Relaxed structures from a DFT study of NH3 adsorbed on Ir(111) precovered with 7.8 O per nm²

They can include metastable forms and reference structures, such as a clean host or a free molecule. Learned potentials proposed many of the starting structures, and made any amorphous part.

A slab (H3Ir96NO8), relaxed in rev-vdW-DF2 with the first 64 atoms held:
108
Lattice="10.9144 0 0 -5.4572 9.4522 0 0 0 27.5" pbc="T T F"
Ir 1.364 0.788 6
Ir 4.093 0.788 6
Ir 6.822 0.788 6
Ir 9.55 0.788 6
Ir 0 3.151 6
Ir 2.729 3.151 6
Ir 5.457 3.151 6
Ir 8.186 3.151 6
Ir -1.364 5.514 6
Ir 1.364 5.514 6
Ir 4.093 5.514 6
Ir 6.822 5.514 6
Ir -2.729 7.877 6
Ir 0 7.877 6
Ir 2.729 7.877 6
Ir 5.457 7.877 6
Ir 0 0 8.228
Ir 2.729 0 8.228
Ir 5.457 0 8.228
Ir 8.186 0 8.228
Ir -1.364 2.363 8.228
Ir 1.364 2.363 8.228
Ir 4.093 2.363 8.228
Ir 6.822 2.363 8.228
Ir -2.729 4.726 8.228
Ir 0 4.726 8.228
Ir 2.729 4.726 8.228
Ir 5.457 4.726 8.228
Ir -4.093 7.089 8.228
Ir -1.364 7.089 8.228
Ir 1.364 7.089 8.228
Ir 4.093 7.089 8.228
Ir 0 1.575 10.456
Ir 2.729 1.575 10.456
Ir 5.457 1.575 10.456
Ir 8.186 1.575 10.456
Ir -1.364 3.938 10.456
Ir 1.364 3.938 10.456
Ir 4.093 3.938 10.456
Ir 6.822 3.938 10.456
Ir -2.729 6.301 10.456
Ir 0 6.301 10.456
Ir 2.729 6.301 10.456
Ir 5.457 6.301 10.456
Ir -4.093 8.665 10.456
Ir -1.364 8.665 10.456
Ir 1.364 8.665 10.456
Ir 4.093 8.665 10.456
Ir 1.364 0.788 12.684
Ir 4.093 0.788 12.684
Ir 6.822 0.788 12.684
Ir 9.55 0.788 12.684
Ir 0 3.151 12.684
Ir 2.729 3.151 12.684
Ir 5.457 3.151 12.684
Ir 8.186 3.151 12.684
Ir -1.364 5.514 12.684
Ir 1.364 5.514 12.684
Ir 4.093 5.514 12.684
Ir 6.822 5.514 12.684
Ir -2.729 7.877 12.684
Ir 0 7.877 12.684
Ir 2.729 7.877 12.684
Ir 5.457 7.877 12.684
Ir 0.004 0.023 14.888
Ir 5.452 0.01 14.91
Ir 4.093 2.336 14.91
Ir 1.371 2.385 14.898
Ir 6.828 2.379 14.896
Ir -0.002 4.724 14.862
Ir 2.731 4.703 14.913
Ir 5.457 4.742 14.898
Ir 8.185 4.705 14.921
Ir -4.07 7.097 14.917
Ir -1.359 7.074 14.942
Ir 1.347 7.101 14.915
Ir 4.095 7.07 14.905
Ir -2.733 9.438 14.912
Ir 2.75 9.442 14.886
Ir -1.36 2.364 14.957
Ir 8.207 1.531 17.118
Ir 2.75 1.579 17.106
Ir 4.083 3.912 17.096
Ir -2.716 6.339 17.141
Ir 2.741 6.305 17.075
Ir 4.093 8.648 17.088
Ir 1.402 8.666 17.081
Ir -0.025 1.539 17.193
Ir 5.418 1.534 17.164
Ir -1.401 3.89 17.212
Ir 1.433 3.937 17.21
Ir 6.841 3.879 17.188
Ir 5.371 6.285 17.157
Ir 0.058 6.35 17.18
Ir -4.061 8.642 17.151
Ir -1.347 8.655 17.152
O 6.804 5.524 18.408
O -1.352 5.551 18.443
O 6.844 0.716 18.467
O 1.454 0.787 18.458
O 0.019 3.132 18.46
O 5.386 3.135 18.462
O 1.464 5.585 18.482
O 5.381 7.891 18.457
N -1.341 8.668 19.303
H -1.343 7.705 19.661
H -2.176 9.153 19.655
H -0.503 9.151 19.65

A slab (H3Ir96NO8), relaxed in rev-vdW-DF2 with the first 64 atoms held:
108
Lattice="10.9144 0 0 -5.4572 9.4522 0 0 0 27.5" pbc="T T F"
Ir 1.364 0.788 6
Ir 4.093 0.788 6
Ir 6.822 0.788 6
Ir 9.55 0.788 6
Ir 0 3.151 6
Ir 2.729 3.151 6
Ir 5.457 3.151 6
Ir 8.186 3.151 6
Ir -1.364 5.514 6
Ir 1.364 5.514 6
Ir 4.093 5.514 6
Ir 6.822 5.514 6
Ir -2.729 7.877 6
Ir 0 7.877 6
Ir 2.729 7.877 6
Ir 5.457 7.877 6
Ir 0 0 8.228
Ir 2.729 0 8.228
Ir 5.457 0 8.228
Ir 8.186 0 8.228
Ir -1.364 2.363 8.228
Ir 1.364 2.363 8.228
Ir 4.093 2.363 8.228
Ir 6.822 2.363 8.228
Ir -2.729 4.726 8.228
Ir 0 4.726 8.228
Ir 2.729 4.726 8.228
Ir 5.457 4.726 8.228
Ir -4.093 7.089 8.228
Ir -1.364 7.089 8.228
Ir 1.364 7.089 8.228
Ir 4.093 7.089 8.228
Ir 0 1.575 10.456
Ir 2.729 1.575 10.456
Ir 5.457 1.575 10.456
Ir 8.186 1.575 10.456
Ir -1.364 3.938 10.456
Ir 1.364 3.938 10.456
Ir 4.093 3.938 10.456
Ir 6.822 3.938 10.456
Ir -2.729 6.301 10.456
Ir 0 6.301 10.456
Ir 2.729 6.301 10.456
Ir 5.457 6.301 10.456
Ir -4.093 8.665 10.456
Ir -1.364 8.665 10.456
Ir 1.364 8.665 10.456
Ir 4.093 8.665 10.456
Ir 1.364 0.788 12.684
Ir 4.093 0.788 12.684
Ir 6.822 0.788 12.684
Ir 9.55 0.788 12.684
Ir 0 3.151 12.684
Ir 2.729 3.151 12.684
Ir 5.457 3.151 12.684
Ir 8.186 3.151 12.684
Ir -1.364 5.514 12.684
Ir 1.364 5.514 12.684
Ir 4.093 5.514 12.684
Ir 6.822 5.514 12.684
Ir -2.729 7.877 12.684
Ir 0 7.877 12.684
Ir 2.729 7.877 12.684
Ir 5.457 7.877 12.684
Ir 0.002 0.013 14.89
Ir 5.447 0.011 14.914
Ir 1.351 2.378 14.932
Ir 4.098 2.363 14.934
Ir 6.839 2.357 14.896
Ir -0.003 4.727 14.861
Ir 2.732 4.705 14.918
Ir 5.459 4.727 14.861
Ir 8.181 4.705 14.918
Ir -4.083 7.092 14.908
Ir -1.345 7.089 14.912
Ir 1.364 7.085 14.929
Ir 4.084 7.096 14.915
Ir -2.717 9.449 14.873
Ir 2.728 9.447 14.853
Ir -1.361 2.362 14.974
Ir 2.76 1.555 17.1
Ir 6.833 3.946 17.128
Ir -2.795 6.312 17.095
Ir 5.514 6.356 17.106
Ir -4.052 8.596 17.112
Ir 1.353 8.646 17.097
Ir 4.093 8.634 17.106
Ir -1.361 8.658 17.14
Ir 0.018 1.525 17.229
Ir 5.408 1.551 17.166
Ir 8.17 1.578 17.21
Ir -1.456 3.95 17.213
Ir 1.407 3.94 17.199
Ir 4.082 3.905 17.184
Ir 0.001 6.351 17.178
Ir 2.735 6.4 17.158
O -0.013 3.186 18.435
O 4.163 5.575 18.393
O 1.491 0.678 18.456
O 6.76 0.697 18.462
O 9.527 0.663 18.465
O 5.511 3.173 18.46
O -1.448 5.621 18.459
O 1.398 5.565 18.457
N -1.382 8.646 19.289
H -1.399 7.678 19.634
H -2.214 9.141 19.635
H -0.541 9.114 19.65

A slab (H3Ir96NO8), relaxed in rev-vdW-DF2 with the first 64 atoms held:
108
Lattice="10.9144 0 0 -5.4572 9.4522 0 0 0 27.5" pbc="T T F"
Ir 1.364 0.788 6
Ir 4.093 0.788 6
Ir 6.822 0.788 6
Ir 9.55 0.788 6
Ir 0 3.151 6
Ir 2.729 3.151 6
Ir 5.457 3.151 6
Ir 8.186 3.151 6
Ir -1.364 5.514 6
Ir 1.364 5.514 6
Ir 4.093 5.514 6
Ir 6.822 5.514 6
Ir -2.729 7.877 6
Ir 0 7.877 6
Ir 2.729 7.877 6
Ir 5.457 7.877 6
Ir 0 0 8.228
Ir 2.729 0 8.228
Ir 5.457 0 8.228
Ir 8.186 0 8.228
Ir -1.364 2.363 8.228
Ir 1.364 2.363 8.228
Ir 4.093 2.363 8.228
Ir 6.822 2.363 8.228
Ir -2.729 4.726 8.228
Ir 0 4.726 8.228
Ir 2.729 4.726 8.228
Ir 5.457 4.726 8.228
Ir -4.093 7.089 8.228
Ir -1.364 7.089 8.228
Ir 1.364 7.089 8.228
Ir 4.093 7.089 8.228
Ir 0 1.575 10.456
Ir 2.729 1.575 10.456
Ir 5.457 1.575 10.456
Ir 8.186 1.575 10.456
Ir -1.364 3.938 10.456
Ir 1.364 3.938 10.456
Ir 4.093 3.938 10.456
Ir 6.822 3.938 10.456
Ir -2.729 6.301 10.456
Ir 0 6.301 10.456
Ir 2.729 6.301 10.456
Ir 5.457 6.301 10.456
Ir -4.093 8.665 10.456
Ir -1.364 8.665 10.456
Ir 1.364 8.665 10.456
Ir 4.093 8.665 10.456
Ir 1.364 0.788 12.684
Ir 4.093 0.788 12.684
Ir 6.822 0.788 12.684
Ir 9.55 0.788 12.684
Ir 0 3.151 12.684
Ir 2.729 3.151 12.684
Ir 5.457 3.151 12.684
Ir 8.186 3.151 12.684
Ir -1.364 5.514 12.684
Ir 1.364 5.514 12.684
Ir 4.093 5.514 12.684
Ir 6.822 5.514 12.684
Ir -2.729 7.877 12.684
Ir 0 7.877 12.684
Ir 2.729 7.877 12.684
Ir 5.457 7.877 12.684
Ir 8.185 0.003 14.874
Ir 6.816 2.345 14.912
Ir -1.352 2.361 14.942
Ir 1.381 2.357 14.899
Ir 4.079 2.368 14.922
Ir 0.008 4.726 14.861
Ir 5.459 4.729 14.858
Ir 8.191 4.713 14.919
Ir -4.089 7.084 14.939
Ir -1.362 7.109 14.902
Ir 1.36 7.064 14.914
Ir 4.095 7.087 14.858
Ir 0.004 9.446 14.929
Ir 5.45 9.443 14.932
Ir -2.731 9.45 14.862
Ir 2.735 4.725 14.961
Ir 5.506 1.529 17.148
Ir 8.182 1.561 17.14
Ir 1.382 3.94 17.144
Ir 6.837 3.932 17.098
Ir 0.009 6.298 17.129
Ir 5.453 6.296 17.119
Ir 1.363 8.642 17.085
Ir 4.07 8.657 17.108
Ir -0.042 1.519 17.156
Ir 2.734 1.592 17.199
Ir -1.396 3.919 17.153
Ir 4.056 3.917 17.202
Ir -2.799 6.218 17.169
Ir 2.649 6.281 17.22
Ir -4.187 8.611 17.188
Ir -1.321 8.649 17.184
O 0.004 3.143 18.429
O 5.552 3.147 18.442
O -1.334 5.521 18.442
O 4.129 5.553 18.448
O -2.746 7.828 18.398
O 1.323 0.755 18.456
O 4.153 0.774 18.475
O 2.713 7.958 18.477
N 8.166 1.524 19.293
H 8.154 0.553 19.628
H 7.33 2.009 19.643
H 9.001 1.994 19.662
